Relaxed structures: Fm-3m ZrN(100) on P42/mnm MgF2(100)

4 cells of ZrN(100) on 3 of MgF2(100), with [001] along [010]; the film is strained by +0.1% and −0.9% in the plane and +0.4% along its normal. The learned potential PET-MAD placed the film on the substrate, for up to three pairs of terminations. DFT then relaxed up to 6 Å on each side of the interface, with the rest of the substrate held and the rest of the film rigid, and the same atoms of each slab alone.

The strained slab of Fm-3m ZrN(100) alone (24 N and 24 Zr atoms), relaxed in r2SCAN+rVV10:
48
Lattice="0 4.5863 0 -9.08 0 0 0 0 25.6" pbc="T T F"
N -5.292 1.165 7.029
N -0.751 1.165 7.029
N -7.561 3.458 7.029
N -3.021 3.458 7.029
Zr -7.561 1.165 7.198
Zr -3.021 1.165 7.198
Zr -5.291 3.458 7.198
Zr -0.751 3.458 7.198
N -7.561 1.165 9.349
N -3.021 1.165 9.349
N -5.291 3.458 9.349
N -0.751 3.458 9.349
Zr -5.291 1.165 9.409
Zr -0.751 1.165 9.409
Zr -7.561 3.458 9.409
Zr -3.021 3.458 9.409
Zr -7.561 1.165 11.651
N -5.291 1.165 11.651
Zr -3.021 1.165 11.651
N -0.751 1.165 11.651
N -7.561 3.458 11.651
Zr -5.291 3.458 11.651
N -3.021 3.458 11.651
Zr -0.751 3.458 11.651
N -7.561 1.165 13.95
Zr -5.291 1.165 13.95
N -3.021 1.165 13.95
Zr -0.751 1.165 13.95
Zr -7.561 3.458 13.95
N -5.291 3.458 13.95
Zr -3.021 3.458 13.95
N -0.751 3.458 13.95
Zr -7.563 1.164 16.229
Zr -3.023 1.164 16.229
Zr -5.293 3.457 16.229
Zr -0.753 3.457 16.229
N -5.291 1.164 16.261
N -0.751 1.164 16.261
N -7.561 3.457 16.261
N -3.021 3.457 16.261
Zr -5.292 1.165 18.417
Zr -0.752 1.165 18.417
Zr -7.562 3.458 18.417
Zr -3.022 3.458 18.417
N -7.561 1.165 18.621
N -3.021 1.165 18.621
N -5.291 3.458 18.621
N -0.751 3.458 18.621
